Relaxed crystal structures

CsH (Cmcm), relaxed in r2SCAN+rVV10:
{"group": "Cmcm", "cell": {"a": 3.907, "b": 11.522, "c": 5.006}, "sites": [["Cs", "4c", 0, 0.1206, 0.25], ["H", "4c", 0, 0.3894, 0.25]]}

CsH (Fm-3m), relaxed in r2SCAN+rVV10:
{"group": "Fm-3m", "cell": {"a": 6.286}, "sites": [["Cs", "4a", 0, 0, 0], ["H", "4b", 0.5, 0.5, 0.5]]}

CsRbH2 (Fm-3m), relaxed in r2SCAN+rVV10:
{"group": "Fm-3m", "cell": {"a": 7.324}, "sites": [["Cs", "4a", 0, 0, 0], ["Rb", "4b", 0.5, 0.5, 0.5], ["H", "8c", 0.25, 0.25, 0.25]]}

Cs4AuH3 (Im-3m), relaxed in r2SCAN+rVV10:
{"group": "Im-3m", "cell": {"a": 7.907}, "sites": [["Cs", "8c", 0.25, 0.25, 0.25], ["Au", "2a", 0, 0, 0], ["H", "6b", 0, 0.5, 0.5]]}

Cs3KH4 (I-43m), relaxed in r2SCAN+rVV10:
{"group": "I-43m", "cell": {"a": 7.412}, "sites": [["Cs", "6b", 0, 0.5, 0.5], ["K", "2a", 0, 0, 0], ["H", "8c", 0.2264, 0.2264, 0.2264]]}

Cs2KH3 (P4/mmm), relaxed in r2SCAN+rVV10:
{"group": "P4/mmm", "cell": {"a": 3.645, "c": 10.934}, "sites": [["K", "1a", 0, 0, 0], ["Cs", "2g", 0, 0, 0.3277], ["H", "2h", 0.5, 0.5, 0.1524], ["H", "1d", 0.5, 0.5, 0.5]]}

CsRbH2 (P4/mmm), relaxed in r2SCAN+rVV10:
{"group": "P4/mmm", "cell": {"a": 3.656, "c": 7.31}, "sites": [["Cs", "1a", 0, 0, 0], ["Rb", "1b", 0, 0, 0.5], ["H", "2h", 0.5, 0.5, 0.2604]]}

Cs3RbH4 (Im-3m), relaxed in r2SCAN+rVV10:
{"group": "Im-3m", "cell": {"a": 7.43}, "sites": [["Cs", "6b", 0, 0.5, 0.5], ["Rb", "2a", 0, 0, 0], ["H", "8c", 0.25, 0.25, 0.25]]}
